Relaxed surfaces of Ta2Bi (P4/nmm)

Miller indices refer to the conventional cell with roughly a = 3.3 Å, c = 11.2 Å. A slab's termination, or an adsorbate's site, needn't be the most stable one. Unless it was free, the lattice is the bulk crystal's, which may come from another functional.

A (001) slab (2 Bi and 4 Ta atoms), relaxed in RPBE:
6
Lattice="3.4809 0 0 0 3.4809 0 0 0 23.0116" pbc="T T F"
Bi 0.87 0.87 7.426
Ta 2.611 2.611 9.241
Ta 0.87 0.87 10.702
Ta 2.611 2.611 12.31
Ta 0.87 0.87 13.771
Bi 2.611 2.611 15.586

A (001) slab with O added as an adsorbate (8 Bi, 1 O and 16 Ta atoms), relaxed in RPBE with the first 12 atoms held:
25
Lattice="6.9618 0 0 0 6.9618 0 0 0 23.0116" pbc="T T F"
Bi 0.87 0.87 6.176
Bi 4.351 0.87 6.176
Bi 0.87 4.351 6.176
Bi 4.351 4.351 6.176
Ta 2.611 2.611 7.991
Ta 6.092 2.611 7.991
Ta 2.611 6.092 7.991
Ta 6.092 6.092 7.991
Ta 0.87 0.87 9.452
Ta 4.351 0.87 9.452
Ta 0.87 4.351 9.452
Ta 4.351 4.351 9.452
Ta 2.594 2.594 11.071
Ta 6.108 2.594 11.071
Ta 2.594 6.108 11.071
Ta 6.108 6.108 11.071
Ta 4.351 4.351 12.326
Ta 4.351 0.87 12.553
Ta 0.87 4.351 12.553
Ta 0.87 0.87 12.662
Bi 2.711 2.711 14.39
Bi 5.991 2.711 14.39
Bi 2.711 5.991 14.39
Bi 5.991 5.991 14.39
O 0.87 0.87 14.57
